Relaxed structures: Fm-3m NaCl(100) on P-43m Cu3NbS4(100)

4 cells of NaCl(100) on 2 of Cu3NbS4(100), with [01-1] along [011]; the film is strained by −1.9% and −1.9% in the plane and +1.0% along its normal. The learned potential PET-MAD placed the film on the substrate, for up to three pairs of terminations. DFT then relaxed up to 6 Å on each side of the interface, with the rest of the substrate held and the rest of the film rigid, and the same atoms of each slab alone.

The interface (28 Cl, 24 Cu, 28 Na, 8 Nb and 32 S atoms), relaxed in r2SCAN+rVV10:
120
Lattice="5.4478 5.4478 0 -5.4478 5.4478 0 0 0 53.76" pbc="T T F"
Cu 2.723 2.729 6.94
S 1.376 1.378 8.101
S -1.334 4.114 8.104
S 1.337 6.786 8.102
S -1.372 9.522 8.099
Nb -2.721 2.725 9.284
Cu 0 2.785 9.432
Cu -2.665 5.447 9.43
Cu 2.659 5.452 9.432
Cu 0.005 8.108 9.434
Nb 2.727 2.726 9.469
S 4.041 6.854 10.684
S 1.407 9.488 10.685
S 1.392 4.055 10.789
S -1.394 6.839 10.79
Cu -2.723 2.725 12.081
Cu 2.723 2.725 12.154
S 1.389 1.389 13.506
S -1.389 4.059 13.506
S 4.058 4.059 13.506
S 1.389 6.837 13.506
Nb -2.724 2.724 14.841
Cu 0 2.724 14.841
Nb 2.724 2.724 14.841
Cu -2.724 5.448 14.841
Cu 2.724 5.448 14.841
Cu 0 8.172 14.841
S -1.389 1.389 16.175
S -4.059 4.059 16.175
S 1.389 4.059 16.175
S -1.389 6.837 16.175
Cu -2.724 2.724 17.565
Cu 2.724 2.724 17.565
S 1.389 1.389 18.954
S -1.389 4.059 18.954
S 4.058 4.059 18.954
S 1.389 6.837 18.954
Nb -2.724 2.724 20.289
Cu 0 2.724 20.289
Nb 2.724 2.724 20.289
Cu -2.724 5.448 20.289
Cu 2.724 5.448 20.289
Cu 0 8.172 20.289
S -1.389 1.389 21.623
S -4.059 4.059 21.623
S 1.389 4.059 21.623
S -1.389 6.837 21.623
Cu -2.721 2.726 22.977
Cu 2.726 2.726 23.046
S -1.386 4.062 24.331
S 1.392 6.841 24.332
S 1.409 1.411 24.426
S 4.042 4.045 24.425
Nb -2.722 2.728 25.665
Cu 0.002 2.771 25.679
Cu -2.676 5.452 25.677
Cu 2.681 5.452 25.678
Cu 0.002 8.132 25.677
Nb 2.726 2.728 25.824
S -1.384 1.389 27.012
S -4.062 4.068 27.009
S 1.319 4.136 26.984
S -1.313 6.768 26.984
Cu 2.72 8.173 28.286
Na 1.366 4.101 29.821
Na -1.357 6.823 29.82
Cl -1.458 3.999 29.899
Cl 1.464 6.921 29.906
Cl 1.404 1.414 30.034
Cl 4.055 4.064 30.032
Na -1.208 1.23 30.127
Na -4.227 4.248 30.126
Cl 1.338 4.131 32.739
Cl -1.328 6.797 32.739
Cl -1.347 1.368 32.832
Na 1.399 1.41 32.778
Cl -4.09 4.112 32.831
Na -1.37 4.089 32.766
Na 4.059 4.069 32.776
Na 1.379 6.838 32.77
Na -1.358 1.378 35.586
Cl 1.366 1.378 35.586
Na -4.082 4.102 35.586
Cl -1.358 4.102 35.586
Na 1.366 4.102 35.586
Cl 4.09 4.102 35.586
Na -1.358 6.826 35.586
Cl 1.366 6.826 35.586
Cl -1.358 1.378 38.388
Na 1.366 1.378 38.388
Cl -4.082 4.102 38.388
Na -1.358 4.102 38.388
Cl 1.366 4.102 38.388
Na 4.09 4.102 38.388
Cl -1.358 6.826 38.388
Na 1.366 6.826 38.388
Na -1.358 1.378 41.19
Cl 1.366 1.378 41.19
Na -4.082 4.102 41.19
Cl -1.358 4.102 41.19
Na 1.366 4.102 41.19
Cl 4.09 4.102 41.19
Na -1.358 6.826 41.19
Cl 1.366 6.826 41.19
Cl -1.352 1.38 43.978
Na 1.378 1.385 44.009
Cl -4.076 4.104 43.978
Na -1.346 4.109 44.009
Cl 1.372 4.104 43.978
Na 4.101 4.109 44.009
Cl -1.352 6.828 43.978
Na 1.378 6.833 44.009
Na -1.353 1.381 46.736
Na -4.077 4.105 46.736
Na 1.371 4.105 46.736
Na -1.353 6.829 46.736
Cl 1.371 1.379 46.848
Cl -1.353 4.103 46.848
Cl 4.095 4.103 46.848
Cl 1.371 6.827 46.848

The strained slab of Fm-3m NaCl(100) alone (28 Cl and 28 Na atoms), relaxed in r2SCAN+rVV10:
56
Lattice="5.4478 5.4478 0 -5.4478 5.4478 0 0 0 30.24" pbc="T T F"
Cl 1.371 1.383 6.665
Cl -1.356 4.104 6.664
Cl 4.093 4.104 6.663
Cl 1.371 6.83 6.665
Na -1.353 1.382 6.776
Na -4.079 4.108 6.777
Na 1.367 4.109 6.78
Na -1.352 6.829 6.78
Cl -1.355 1.379 9.526
Na 1.369 1.382 9.49
Cl -4.08 4.104 9.527
Na -1.357 4.104 9.486
Cl 1.367 4.105 9.526
Na 4.092 4.104 9.488
Cl -1.355 6.827 9.526
Na 1.37 6.83 9.488
Na -1.359 1.38 12.314
Cl 1.365 1.38 12.314
Na -4.083 4.104 12.314
Cl -1.359 4.104 12.314
Na 1.365 4.104 12.314
Cl 4.089 4.104 12.314
Na -1.359 6.828 12.314
Cl 1.365 6.828 12.314
Cl -1.359 1.38 15.116
Na 1.365 1.38 15.116
Cl -4.083 4.104 15.116
Na -1.359 4.104 15.116
Cl 1.365 4.104 15.116
Na 4.089 4.104 15.116
Cl -1.359 6.828 15.116
Na 1.365 6.828 15.116
Na -1.359 1.38 17.919
Cl 1.365 1.38 17.919
Na -4.083 4.104 17.919
Cl -1.359 4.104 17.919
Na 1.365 4.104 17.919
Cl 4.089 4.104 17.919
Na -1.359 6.828 17.919
Cl 1.365 6.828 17.919
Cl -1.353 1.382 20.707
Na 1.377 1.387 20.737
Cl -4.077 4.106 20.707
Na -1.347 4.111 20.737
Cl 1.371 4.106 20.707
Na 4.101 4.111 20.737
Cl -1.353 6.83 20.707
Na 1.377 6.834 20.737
Na -1.354 1.383 23.464
Na -4.077 4.106 23.464
Na 1.37 4.106 23.464
Na -1.354 6.83 23.464
Cl 1.37 1.381 23.577
Cl -1.354 4.105 23.577
Cl 4.094 4.105 23.577
Cl 1.37 6.829 23.577
